Relaxed point defects in B12Si2Mg (Cmc21)

Each is one defect in a periodic cell, named by the atoms that it adds and removes. Nearby atoms may have rearranged, and its site needn't be the most stable one. Unless it was free, the lattice is the bulk crystal's, which may come from another functional.

Mg in place of one B atom (B71Mg7Si12, charge +2, atomic moments summing to 0.6 μB), loosely relaxed in r2SCAN:
90
Lattice="6.0981 0 -8.421 -3.0491 -5.4988 -8.421 -3.0491 5.4988 -8.421" pbc="T T T"
Mg 0.09 -0.801 -22.425
B 1.418 1.875 -21.325
B -0.012 1.079 -20.603
Si 0.004 -0.957 -20.017
B 0.956 2.322 -19.681
B 2.102 2.273 -18.309
B 0.93 -3.205 -18.236
Mg -0.036 0.849 -18.205
B -0.014 -1.648 -18.088
Si -3.009 -0.884 -17.875
B -3.029 1.105 -17.319
B 1.402 -1.878 -17.086
B -1.456 -1.839 -17.115
B 1.67 3.56 -17.131
B 1.333 -3.629 -16.566
B 1.816 1.798 -16.622
B -1.605 1.937 -16.579
B 3.071 4.4 -16.419
B -0.033 -1.052 -16.347
Si 2.979 -4.538 -15.89
Si 0.113 1.004 -15.825
B 3.375 1.589 -15.657
B -0.106 -3.869 -15.548
Mg 3.04 -0.772 -15.518
B -3.038 1.636 -15.548
B 2.235 3.133 -15.485
B -1.021 -2.288 -15.447
B 0.905 -2.31 -15.42
B -0.899 3.184 -14.084
B 1.048 3.193 -14.081
B -3.991 -2.263 -14.029
B -2.136 -2.315 -14.016
B 2.046 -2.321 -14.021
B 3.998 -2.332 -14.027
Mg -0.857 -0.455 -14.021
B 3.034 -3.845 -13.913
B 0.064 1.709 -13.926
Si 0.031 -4.551 -13.596
Si -3.067 0.944 -13.598
Si 3.094 0.928 -13.492
B 0.05 4.435 -13.153
B -3.044 -1.063 -13.076
B 3.049 -1.088 -13.085
B -1.624 -3.631 -12.898
B 1.611 -3.605 -12.892
B -1.4 1.894 -12.942
B 1.471 1.899 -12.92
B 1.637 -1.87 -12.363
B 4.449 -1.897 -12.384
B -1.382 3.629 -12.417
B 1.454 3.636 -12.402
B -4.466 -1.87 -12.345
B -1.626 -1.9 -12.347
B 0.038 1.102 -12.209
Si 0.039 -0.952 -11.667
B -3.049 -1.669 -11.363
B 0.028 3.904 -11.397
B 2.078 -3.156 -11.254
B 3.055 -1.625 -11.327
B -0.914 2.353 -11.299
B 0.988 2.355 -11.269
B -4.029 -3.191 -11.192
B -2.082 -3.186 -11.235
B -2.076 2.258 -9.944
Mg -2.266 -5.033 -9.837
B -0.923 -3.151 -9.841
B 0.956 -3.156 -9.832
Mg -0.023 0.826 -9.776
B 2.064 2.326 -9.838
B -3.013 3.757 -9.764
B -0.007 -1.621 -9.693
Si -3.063 -0.926 -9.542
Si 3.073 -0.904 -9.381
B -2.926 1.03 -9.061
B 2.977 1.074 -8.884
B -1.596 3.687 -8.757
B -1.454 -1.886 -8.697
B 1.426 -1.819 -8.69
B -1.413 -3.61 -8.152
B 1.489 1.968 -8.162
B -0.087 -1.036 -7.94
Si -0.463 1.106 -7.314
B -1.953 3.224 -7.085
B -0.975 -2.311 -7.015
B 0.951 -2.289 -7.032
Mg 0.97 -0.359 -5.74
B -0.039 1.711 -5.43
B -1.43 1.909 -4.426
B -0.014 1.08 -3.721
Si -0.035 -0.995 -3.327

Si in place of one Mg atom (B72Mg5Si13, charge +2), loosely relaxed in r2SCAN:
90
Lattice="6.0981 0 -8.421 -3.0491 -5.4988 -8.421 -3.0491 5.4988 -8.421" pbc="T T T"
Si -1.158 -0.538 -22.382
B 0.027 1.118 -20.62
Si 0.094 -0.946 -20.228
B 0.978 2.336 -19.653
B 0.973 -3.221 -18.29
B 0.002 -1.71 -18.164
Mg -0.076 0.771 -18.227
B 2.085 2.291 -18.235
Si -3.046 -0.907 -17.819
B -3.044 1.052 -17.314
B -1.431 -1.889 -17.16
B 1.444 -1.883 -17.156
B 1.621 3.617 -17.091
B 1.436 -3.637 -16.601
B -1.629 1.865 -16.577
B 1.642 1.879 -16.553
B 0.007 -1.093 -16.418
B 3.082 4.407 -16.374
Si 0.009 0.951 -15.824
Si 3.032 -4.599 -15.742
B 0.005 -3.874 -15.614
B -0.961 -2.332 -15.504
B 0.991 -2.325 -15.497
B -3.044 1.603 -15.537
B 3.072 1.625 -15.523
B 2.16 3.212 -15.452
B -3.969 -2.302 -14.073
B -2.065 -2.315 -14.064
B 2.1 -2.271 -14.067
B -0.999 3.178 -14.053
B 4.028 -2.256 -14.038
Mg -0.023 -0.863 -13.992
B 0.878 3.129 -14.035
B 3.096 -3.754 -13.875
B -0.04 1.629 -13.895
Si 0.031 -4.566 -13.685
Si -3.055 0.882 -13.613
Si 3.065 0.917 -13.606
B -3.015 -1.083 -13.13
B 3.067 -1.044 -13.098
B -0.041 4.392 -13.099
B -1.607 -3.618 -12.884
B 1.638 -3.58 -12.91
B -4.64 1.906 -12.898
B -1.464 1.875 -12.893
B 1.435 1.852 -12.91
B -4.405 -1.9 -12.415
B -1.603 -1.891 -12.379
B 1.65 -1.858 -12.372
B 4.476 -1.868 -12.353
B -1.441 3.608 -12.363
B 1.383 3.575 -12.381
B 0 1.078 -12.175
Si 0.017 -0.977 -11.587
B -3.015 -1.62 -11.355
B -3.985 -3.177 -11.274
B 2.085 -3.162 -11.257
B 3.057 -1.611 -11.336
B -0.973 2.327 -11.251
B 0.976 2.304 -11.253
B -0.005 3.884 -11.334
B -2.052 -3.184 -11.246
B 2.096 2.276 -9.869
B -0.959 -3.223 -9.827
B 0.956 -3.218 -9.832
Mg -0.097 0.813 -9.76
B -2.091 2.294 -9.818
Mg -3.073 -4.665 -9.745
B 0 -1.689 -9.679
B -3.04 3.817 -9.673
Si -3.042 -0.898 -9.413
Si 3.056 -0.911 -9.399
B -3.044 1.068 -8.882
B 3.059 1.054 -8.929
B -1.45 -1.899 -8.688
B 1.436 -1.904 -8.684
B -1.593 3.615 -8.679
B 1.639 1.868 -8.199
B -1.382 -3.629 -8.138
B -1.629 1.883 -8.14
B 0.007 -1.087 -7.962
Si 0.018 0.959 -7.386
B -0.958 -2.328 -7.041
B 0.965 -2.335 -7.04
B -2.044 3.197 -7
Mg -0.078 -0.825 -5.55
B 0.031 1.654 -5.477
B -1.41 1.884 -4.497
B 0.023 1.069 -3.754
Si 0.008 -0.964 -3.161

Si in place of one Mg atom (B72Mg5Si13, charge -2), loosely relaxed in r2SCAN:
90
Lattice="6.0981 0 -8.421 -3.0491 -5.4988 -8.421 -3.0491 5.4988 -8.421" pbc="T T T"
B 0.02 1.129 -20.629
Si 0.004 -0.937 -20.367
B 0.969 2.346 -19.66
B 0.951 -3.18 -18.266
Mg -0.023 0.685 -18.3
B 0.004 -1.633 -18.155
B 2.089 2.288 -18.25
Si -3.057 -0.917 -17.816
B -3.05 1.058 -17.329
B -1.43 -1.87 -17.137
B 1.435 -1.885 -17.126
B 1.618 3.608 -17.108
B 1.423 -3.617 -16.592
B -1.633 1.855 -16.582
B 1.637 1.872 -16.568
B 0.006 -1.095 -16.397
B 3.081 4.401 -16.375
Si 3.033 -4.562 -15.755
Si 0.006 0.947 -15.828
B -0.003 -3.869 -15.562
B -3.057 1.604 -15.557
B -0.96 -2.321 -15.479
B 0.983 -2.326 -15.469
B 3.07 1.609 -15.537
B 2.122 3.158 -15.456
Si 2.139 4.884 -14.204
B -3.98 -2.318 -14.062
B -2.075 -2.314 -14.038
B 2.104 -2.25 -14.047
B 4.031 -2.233 -14.024
Mg -0.005 -0.85 -13.988
B 0.883 3.144 -14.026
B -0.993 3.164 -14.039
B 3.097 -3.73 -13.907
B -0.029 1.636 -13.891
Si 0.043 -4.618 -13.652
Si -3.08 0.885 -13.618
Si 3.056 0.924 -13.59
B -3.047 -1.086 -13.121
B 3.059 -1.025 -13.08
B -0.045 4.401 -13.097
B -1.574 -3.627 -12.891
B 1.64 -3.58 -12.921
B -1.475 1.847 -12.899
B -4.646 1.918 -12.903
B 1.424 1.86 -12.903
B -4.446 -1.897 -12.4
B -1.63 -1.879 -12.37
B 1.646 -1.857 -12.364
B 4.473 -1.844 -12.347
B -1.442 3.588 -12.346
B 1.38 3.584 -12.344
B -0.012 1.061 -12.16
Si 0.003 -0.976 -11.593
B -3.048 -1.628 -11.352
B -4.002 -3.168 -11.262
B -2.057 -3.175 -11.251
B 2.105 -3.157 -11.258
B 3.057 -1.588 -11.331
B -1.007 2.271 -11.25
B -0.033 3.848 -11.333
B 0.95 2.31 -11.244
B -0.951 -3.203 -9.835
B 0.972 -3.212 -9.833
Mg -0.021 0.821 -9.756
B -2.096 2.25 -9.826
B 2.097 2.316 -9.846
Mg -3.06 -4.631 -9.725
B 0.015 -1.691 -9.679
B -3.035 3.818 -9.663
Si -3.05 -0.91 -9.405
Si 3.059 -0.899 -9.381
B -3.05 1.053 -8.889
B 3.053 1.081 -8.904
B -1.432 -1.882 -8.698
B 1.454 -1.895 -8.689
B -1.6 3.583 -8.679
B -1.42 -3.628 -8.162
B -1.628 1.856 -8.155
B 1.641 1.89 -8.167
B 0.012 -1.093 -7.965
Si 0.015 0.96 -7.385
B -0.957 -2.322 -7.051
B 0.963 -2.352 -7.045
B -2.057 3.18 -6.993
Mg 0.028 -0.841 -5.54
B 0.038 1.66 -5.453
B -1.416 1.882 -4.488
B 0.024 1.082 -3.742
Si 0.011 -0.957 -3.149

Si in place of one Mg atom (B72Mg5Si13, charge -4), loosely relaxed in r2SCAN:
90
Lattice="6.0981 0 -8.421 -3.0491 -5.4988 -8.421 -3.0491 5.4988 -8.421" pbc="T T T"
Si -0.033 -0.841 -22.788
B 0.003 1.147 -20.638
Si 0.001 -0.937 -20.336
B 0.956 2.348 -19.674
B 0.952 -3.193 -18.259
Mg 0.075 0.697 -18.288
B 2.06 2.258 -18.253
B -0.002 -1.645 -18.163
Si -3.059 -0.919 -17.835
B -3.043 1.058 -17.324
B 1.599 3.575 -17.164
B -1.437 -1.876 -17.141
B 1.427 -1.878 -17.126
B 1.418 -3.615 -16.576
B -1.63 1.858 -16.575
B 1.631 1.88 -16.56
B 3.046 4.438 -16.476
B -0.014 -1.091 -16.395
Si 0.002 0.955 -15.822
Si 3.056 -4.525 -15.723
B -0.001 -3.874 -15.552
B 3.045 1.603 -15.565
B -0.96 -2.33 -15.473
B 0.961 -2.31 -15.47
B -3.049 1.605 -15.546
B 1.98 3.248 -15.443
B 0.87 3.186 -14.063
B -3.926 -2.33 -14.048
B -2.054 -2.322 -14.021
B 2.065 -2.206 -14.028
B 4.024 -2.207 -14.021
Mg -0.034 -0.823 -13.975
B -1.002 3.164 -14.028
B 3.053 -3.651 -13.925
B -0.04 1.631 -13.876
Si 0.042 -4.616 -13.625
Si -3.093 0.883 -13.614
Si 3.05 0.951 -13.609
B -3.032 -1.093 -13.098
B 3.053 -0.995 -13.078
B -0.025 4.408 -13.11
B -1.553 -3.636 -12.883
B 1.629 -3.567 -12.927
B -4.675 1.939 -12.921
B -1.493 1.857 -12.889
B 1.411 1.896 -12.93
B -4.423 -1.909 -12.361
B 1.626 -1.829 -12.361
B -1.437 3.606 -12.354
B 1.375 3.6 -12.377
B -1.614 -1.882 -12.349
B 4.464 -1.813 -12.348
B -0.019 1.074 -12.161
Si 0.002 -0.951 -11.565
B -3.994 -3.18 -11.25
B 2.095 -3.147 -11.258
B -3.025 -1.639 -11.332
B 3.045 -1.575 -11.335
B 0.963 2.329 -11.267
B -0.024 3.861 -11.348
B -2.038 -3.2 -11.236
B -1.02 2.275 -11.25
B 2.092 2.317 -9.852
B -0.946 -3.212 -9.821
B 0.977 -3.203 -9.825
Mg -0.028 0.855 -9.766
B -2.083 2.236 -9.831
Mg -3.071 -4.663 -9.689
B 0.01 -1.681 -9.671
B -3.043 3.836 -9.667
Si -3.049 -0.908 -9.388
Si 3.049 -0.904 -9.392
B -3.06 1.051 -8.905
B 3.052 1.076 -8.907
B -1.431 -1.888 -8.689
B 1.451 -1.886 -8.686
B -1.599 3.57 -8.726
B 1.633 1.874 -8.17
B -1.414 -3.627 -8.149
B -1.641 1.882 -8.124
B 0.011 -1.094 -7.95
Si -0.002 0.959 -7.374
B -0.957 -2.316 -7.042
B 0.968 -2.345 -7.039
B -1.994 3.235 -7.006
Mg 0.029 -0.85 -5.538
B 0.056 1.635 -5.437
B -1.406 1.885 -4.491
B 0.037 1.071 -3.726
Si 0.007 -0.953 -3.143

Si in place of one Mg atom (B72Mg5Si13, charge +1, atomic moments summing to 0.7 μB), loosely relaxed in r2SCAN:
90
Lattice="6.0981 0 -8.421 -3.0491 -5.4988 -8.421 -3.0491 5.4988 -8.421" pbc="T T T"
Si -1.136 -0.561 -22.377
B 0.025 1.125 -20.626
Si 0.07 -0.949 -20.224
B 0.98 2.339 -19.661
B 0.972 -3.216 -18.284
B -0.002 -1.703 -18.167
Mg -0.062 0.769 -18.237
B 2.088 2.29 -18.238
Si -3.047 -0.91 -17.818
B -3.041 1.057 -17.322
B -1.429 -1.893 -17.155
B 1.445 -1.881 -17.156
B 1.622 3.618 -17.096
B 1.442 -3.633 -16.596
B -1.628 1.866 -16.581
B 1.643 1.874 -16.558
B 0.008 -1.095 -16.419
B 3.083 4.408 -16.37
Si 0.007 0.947 -15.82
Si 3.065 -4.586 -15.747
B 0.015 -3.874 -15.601
B -0.958 -2.333 -15.499
B 0.994 -2.322 -15.495
B -3.044 1.606 -15.55
B 3.066 1.623 -15.527
B 2.149 3.199 -15.45
B -3.977 -2.299 -14.069
B -2.068 -2.311 -14.059
B 2.106 -2.259 -14.063
B -1 3.174 -14.051
B 4.028 -2.253 -14.039
Mg -0.022 -0.861 -13.993
B 0.88 3.119 -14.032
B 3.092 -3.746 -13.895
B -0.041 1.628 -13.891
Si 0.031 -4.567 -13.665
Si -3.063 0.885 -13.618
Si 3.065 0.92 -13.6
B -3.024 -1.081 -13.127
B 3.068 -1.037 -13.097
B -0.041 4.385 -13.095
B -1.601 -3.619 -12.889
B 1.643 -3.573 -12.915
B 1.431 1.847 -12.905
B -4.639 1.904 -12.907
B -1.47 1.867 -12.898
B -4.417 -1.897 -12.408
B -1.61 -1.884 -12.377
B 4.477 -1.862 -12.358
B 1.651 -1.848 -12.372
B -1.446 3.605 -12.362
B 1.378 3.566 -12.367
B -0.01 1.071 -12.174
Si 0.015 -0.973 -11.585
B -3.025 -1.622 -11.355
B -3.987 -3.176 -11.273
B 2.094 -3.155 -11.261
B 3.063 -1.601 -11.337
B -0.984 2.316 -11.254
B -0.013 3.872 -11.33
B -2.052 -3.18 -11.25
B 0.966 2.295 -11.246
B 2.095 2.274 -9.861
B -0.952 -3.216 -9.835
B 0.964 -3.213 -9.835
Mg -0.105 0.803 -9.761
B -2.094 2.284 -9.817
Mg -3.064 -4.658 -9.741
B 0.007 -1.691 -9.682
B -3.037 3.812 -9.669
Si -3.041 -0.901 -9.412
Si 3.06 -0.911 -9.392
B -3.043 1.064 -8.884
B 3.065 1.057 -8.921
B -1.442 -1.893 -8.699
B 1.448 -1.893 -8.691
B -1.594 3.608 -8.679
B -1.397 -3.633 -8.154
B 1.643 1.864 -8.189
B -1.628 1.877 -8.138
B 0.009 -1.09 -7.969
Si 0.022 0.955 -7.375
B -0.959 -2.327 -7.054
B 0.966 -2.335 -7.047
B -2.049 3.192 -7.001
Mg -0.079 -0.827 -5.559
B 0.029 1.662 -5.474
B -1.414 1.885 -4.497
B 0.023 1.074 -3.755
Si 0.006 -0.955 -3.145

Si in place of one Mg atom (B72Mg5Si13, charge -1, atomic moments summing to 0.5 μB), loosely relaxed in r2SCAN:
90
Lattice="6.0981 0 -8.421 -3.0491 -5.4988 -8.421 -3.0491 5.4988 -8.421" pbc="T T T"
B 0.02 1.131 -20.629
Si 0.012 -0.94 -20.282
B 0.973 2.347 -19.664
B 0.96 -3.2 -18.269
Mg -0.025 0.723 -18.271
B -0.001 -1.667 -18.164
B 2.089 2.29 -18.247
Si -3.05 -0.914 -17.821
B -3.046 1.062 -17.329
B -1.43 -1.885 -17.143
B 1.438 -1.886 -17.138
B 1.624 3.614 -17.103
B 1.433 -3.627 -16.587
B -1.632 1.862 -16.583
B 1.641 1.869 -16.567
B 0.005 -1.098 -16.407
B 3.088 4.404 -16.373
Si 3.063 -4.567 -15.754
Si 0.004 0.947 -15.835
B 0.007 -3.875 -15.569
B -3.053 1.609 -15.558
B -0.96 -2.331 -15.486
B 0.987 -2.324 -15.479
B 3.066 1.612 -15.535
B 2.133 3.166 -15.453
B -3.985 -2.307 -14.062
B 2.106 -2.246 -14.051
Si 2.05 4.892 -14.132
B -2.077 -2.308 -14.044
B 4.03 -2.236 -14.029
Mg -0.013 -0.861 -13.987
B 0.88 3.122 -14.026
B -0.994 3.164 -14.042
B 3.094 -3.728 -13.911
B -0.036 1.626 -13.888
Si 0.035 -4.6 -13.64
Si -3.079 0.886 -13.62
Si 3.061 0.923 -13.593
B -3.046 -1.08 -13.122
B 3.064 -1.024 -13.084
B -0.044 4.394 -13.095
B -1.583 -3.621 -12.891
B 1.641 -3.574 -12.921
B -1.475 1.848 -12.899
B -4.646 1.914 -12.908
B 1.426 1.852 -12.901
B -4.444 -1.891 -12.398
B -1.628 -1.876 -12.372
B 1.649 -1.85 -12.367
B 4.475 -1.845 -12.353
B -1.443 3.589 -12.351
B 1.38 3.573 -12.352
B -0.015 1.059 -12.165
Si 0.004 -0.976 -11.592
B -3.044 -1.622 -11.353
B -3.999 -3.168 -11.265
B -2.056 -3.171 -11.251
B 2.105 -3.153 -11.261
B 3.061 -1.587 -11.334
B -1.001 2.282 -11.253
B -0.025 3.853 -11.334
B 0.951 2.298 -11.244
B -0.949 -3.203 -9.84
B 0.972 -3.209 -9.835
Mg -0.047 0.814 -9.758
B -2.096 2.262 -9.825
B 2.095 2.293 -9.849
Mg -3.055 -4.637 -9.727
B 0.015 -1.687 -9.681
B -3.032 3.811 -9.667
Si -3.049 -0.908 -9.408
Si 3.064 -0.905 -9.386
B -3.047 1.056 -8.89
B 3.06 1.068 -8.905
B -1.433 -1.881 -8.702
B 1.455 -1.89 -8.692
B -1.595 3.593 -8.682
B -1.414 -3.626 -8.167
B 1.644 1.874 -8.172
B -1.627 1.863 -8.149
B 0.012 -1.09 -7.968
Si 0.018 0.958 -7.374
B -0.958 -2.32 -7.056
B 0.965 -2.344 -7.047
B -2.048 3.178 -7.004
Mg -0.009 -0.84 -5.547
B 0.031 1.666 -5.458
B -1.419 1.887 -4.489
B 0.022 1.083 -3.744
Si 0.011 -0.955 -3.148

Si in place of one Mg atom (B72Mg5Si13, charge -3, atomic moments summing to 0.5 μB), loosely relaxed in r2SCAN:
90
Lattice="6.0981 0 -8.421 -3.0491 -5.4988 -8.421 -3.0491 5.4988 -8.421" pbc="T T T"
Si -0.064 -0.835 -22.776
B 0.005 1.141 -20.631
Si 0.003 -0.939 -20.312
B 0.956 2.352 -19.673
B 0.953 -3.192 -18.263
Mg 0.074 0.71 -18.279
B -0.004 -1.647 -18.162
B 2.058 2.268 -18.249
Si -3.054 -0.916 -17.831
B -3.042 1.058 -17.32
B 1.594 3.592 -17.162
B -1.437 -1.878 -17.136
B 1.429 -1.881 -17.129
B 1.416 -3.616 -16.586
B -1.63 1.862 -16.575
B 1.636 1.88 -16.553
B -0.007 -1.09 -16.4
B 3.045 4.428 -16.445
Si 0.003 0.957 -15.818
Si 3.047 -4.525 -15.748
B 0.005 -3.876 -15.554
B 3.046 1.616 -15.555
B -0.957 -2.331 -15.476
B 0.967 -2.315 -15.473
B -3.052 1.61 -15.546
B 1.964 3.245 -15.45
B -3.922 -2.329 -14.052
B 0.869 3.181 -14.058
B -2.054 -2.322 -14.024
B 2.075 -2.223 -14.035
B 4.021 -2.218 -14.024
Mg -0.024 -0.834 -13.975
B -0.998 3.172 -14.029
B 3.056 -3.683 -13.914
B -0.045 1.637 -13.872
Si 0.046 -4.617 -13.621
Si -3.091 0.884 -13.61
Si 3.05 0.949 -13.606
B -3.027 -1.091 -13.098
B 3.051 -1.003 -13.084
B -0.023 4.409 -13.102
B -1.553 -3.642 -12.882
B 1.627 -3.574 -12.922
B -4.671 1.928 -12.916
B -1.49 1.856 -12.886
B 1.413 1.894 -12.925
B -4.422 -1.902 -12.369
B -1.613 -1.886 -12.353
B 1.631 -1.839 -12.363
B 4.464 -1.826 -12.351
B -1.436 3.609 -12.355
B 1.375 3.602 -12.374
B -0.021 1.075 -12.165
Si 0.002 -0.958 -11.572
B -3.99 -3.178 -11.255
B 2.096 -3.151 -11.257
B -3.026 -1.64 -11.336
B 3.044 -1.575 -11.341
B 0.954 2.325 -11.261
B -0.019 3.864 -11.346
B -2.039 -3.196 -11.241
B -1.008 2.293 -11.248
B 2.089 2.312 -9.85
B -0.946 -3.212 -9.825
B 0.975 -3.208 -9.826
Mg -0.042 0.853 -9.761
B -2.076 2.25 -9.822
Mg -3.064 -4.66 -9.715
B 0.008 -1.687 -9.673
B -3.047 3.832 -9.667
Si -3.049 -0.905 -9.395
Si 3.044 -0.9 -9.399
B -3.055 1.06 -8.911
B 3.05 1.074 -8.907
B -1.435 -1.889 -8.693
B 1.448 -1.886 -8.687
B -1.601 3.587 -8.725
B -1.413 -3.629 -8.155
B 1.637 1.877 -8.168
B -1.643 1.882 -8.12
B 0.005 -1.09 -7.959
Si -0.001 0.962 -7.37
B -0.961 -2.317 -7.046
B 0.965 -2.341 -7.041
B -1.981 3.249 -7.004
Mg 0.02 -0.849 -5.537
B 0.06 1.64 -5.439
B -1.407 1.888 -4.494
B 0.035 1.071 -3.734
Si 0.006 -0.959 -3.144

Si in place of one B atom (B71Mg6Si13, charge +1), loosely relaxed in r2SCAN:
90
Lattice="6.0981 0 -8.421 -3.0491 -5.4988 -8.421 -3.0491 5.4988 -8.421" pbc="T T T"
Mg -0.964 -0.399 -22.466
B 0.031 1.103 -20.625
Si 0.065 -0.959 -20.124
B 0.985 2.334 -19.687
B 0.971 -3.183 -18.259
B 2.093 2.29 -18.279
Mg -0.057 0.799 -18.224
B 0.006 -1.662 -18.142
Si -3.019 -0.879 -17.858
B -3.015 1.074 -17.33
B -1.43 -1.875 -17.128
B 1.449 -1.857 -17.13
B 1.594 3.622 -17.148
B 1.439 -3.593 -16.584
B -1.61 1.878 -16.583
B 1.634 1.871 -16.598
B 2.991 4.495 -16.453
B 0.012 -1.075 -16.399
Si 3.11 -4.471 -15.84
Si 0.011 0.962 -15.824
B 0.026 -3.869 -15.563
B -3.016 1.607 -15.551
B 3.026 1.568 -15.576
B -0.939 -2.314 -15.468
B 0.991 -2.305 -15.478
B 2.02 3.194 -15.486
B 2.111 -2.261 -14.067
B 4.033 -2.274 -14.059
B 0.905 3.157 -14.058
B -2.018 -2.284 -13.996
Mg 0.014 -0.824 -13.973
B -0.963 3.192 -14.05
B 3.084 -3.772 -13.912
B -3.817 -2.255 -13.893
B -0.006 1.658 -13.894
Si -0.017 -4.555 -13.602
Si -3.03 0.908 -13.596
Si 3.078 0.923 -13.606
B 3.083 -1.046 -13.12
B 0.002 4.421 -13.11
B -2.961 -1.034 -13.024
B -1.576 -3.61 -12.857
B 1.637 -3.59 -12.928
B -4.632 1.893 -12.917
B -1.435 1.887 -12.905
B 1.455 1.877 -12.918
B 4.486 -1.87 -12.385
B 1.665 -1.849 -12.385
B -1.398 3.628 -12.374
B 1.433 3.6 -12.384
B -1.571 -1.875 -12.321
B -4.387 -1.85 -12.318
B 0.019 1.086 -12.181
Si 0.05 -0.961 -11.577
B 3.074 -1.601 -11.362
B 0.025 3.884 -11.357
B 2.108 -3.153 -11.275
B -2.985 -1.617 -11.296
B -0.947 2.33 -11.269
B 0.994 2.332 -11.264
B -3.972 -3.156 -11.24
B -2.033 -3.181 -11.215
B -2.077 2.29 -9.857
Mg -3.176 -4.685 -9.779
B -0.927 -3.205 -9.832
B 0.981 -3.193 -9.839
Mg 0.049 0.837 -9.772
B 2.112 2.308 -9.848
B 0.029 -1.671 -9.673
B -3.059 3.823 -9.72
Si -3.021 -0.906 -9.386
Si 3.052 -0.891 -9.424
B -3.046 1.06 -8.919
B 3.076 1.078 -8.909
B -1.606 3.664 -8.802
B -1.412 -1.879 -8.692
B 1.467 -1.876 -8.69
B -1.363 -3.617 -8.173
B -1.622 1.827 -8.217
B 1.659 1.887 -8.165
B 0.029 -1.088 -7.958
Si 0.032 0.969 -7.384
B -0.934 -2.329 -7.055
B 0.997 -2.332 -7.043
Si -1.987 3.279 -6.91
Mg -0.025 -0.848 -5.57
B 0.059 1.682 -5.443
B -1.396 1.91 -4.467
B 0.035 1.088 -3.734
Si 0.023 -0.964 -3.191

Si in place of one B atom (B71Mg6Si13, charge -1), loosely relaxed in r2SCAN:
90
Lattice="6.0981 0 -8.421 -3.0491 -5.4988 -8.421 -3.0491 5.4988 -8.421" pbc="T T T"
Mg -0.868 -0.485 -22.496
B 0.027 1.081 -20.63
Si 0.06 -0.984 -20.144
B 0.978 2.318 -19.692
B 0.969 -3.193 -18.261
B 2.088 2.274 -18.282
Mg -0.011 0.777 -18.223
B -0.006 -1.652 -18.139
Si -3.049 -0.902 -17.851
B -3.03 1.048 -17.322
B 1.554 3.602 -17.18
B -1.447 -1.878 -17.13
B 1.434 -1.87 -17.138
B 1.426 -3.595 -16.606
B -1.622 1.855 -16.581
B 1.619 1.881 -16.581
B 2.906 4.507 -16.454
B -0.002 -1.084 -16.399
Si 3.046 -4.499 -15.829
Si 0.013 0.957 -15.824
B 0.013 -3.877 -15.571
B -3.036 1.587 -15.55
B 3.048 1.587 -15.574
B -0.952 -2.323 -15.473
B 0.979 -2.321 -15.483
B 1.931 3.206 -15.519
B 2.1 -2.283 -14.069
B 4.02 -2.289 -14.058
B 0.865 3.153 -14.085
B -2.011 -2.312 -13.988
Mg 0.023 -0.833 -13.977
B -0.985 3.17 -14.049
B 3.074 -3.791 -13.919
B -3.792 -2.31 -13.897
B -0.007 1.642 -13.9
Si -0.006 -4.585 -13.623
Si -3.04 0.881 -13.603
Si 3.075 0.916 -13.62
B 3.066 -1.059 -13.124
B 0.001 4.404 -13.125
B -2.959 -1.068 -13.021
B 1.633 -3.614 -12.933
B -4.643 1.878 -12.922
B -1.446 1.868 -12.906
B 1.442 1.859 -12.928
B -1.554 -3.641 -12.85
B 1.653 -1.871 -12.388
B 4.474 -1.88 -12.383
B -1.417 3.625 -12.38
B 1.419 3.597 -12.382
B -4.381 -1.881 -12.322
B -1.568 -1.895 -12.316
B 0.005 1.075 -12.172
Si 0.042 -0.969 -11.573
B 3.057 -1.62 -11.366
B 0 3.873 -11.362
B 2.1 -3.178 -11.276
B -2.987 -1.64 -11.291
B -0.959 2.316 -11.26
B 0.986 2.329 -11.272
B -3.966 -3.179 -11.228
B -2.027 -3.201 -11.218
Mg -3.073 -4.698 -9.774
B -0.936 -3.227 -9.822
B 0.974 -3.223 -9.831
Mg 0.011 0.839 -9.771
B -2.054 2.275 -9.834
B 2.1 2.307 -9.849
B 0.017 -1.7 -9.676
B -3.097 3.863 -9.705
Si -3.035 -0.908 -9.385
Si 3.024 -0.901 -9.43
B -3.043 1.067 -8.925
B 3.056 1.072 -8.915
B -1.633 3.637 -8.792
B -1.429 -1.899 -8.692
B 1.447 -1.894 -8.693
B -1.392 -3.641 -8.162
B -1.632 1.845 -8.192
B 1.64 1.878 -8.159
B 0.005 -1.101 -7.964
Si -0.002 0.957 -7.381
B -0.951 -2.342 -7.054
B 0.973 -2.352 -7.044
Si -2.044 3.406 -6.834
Mg -0.012 -0.848 -5.565
B 0.082 1.642 -5.426
B -1.381 1.887 -4.466
B 0.041 1.063 -3.731
Si 0.013 -0.979 -3.181
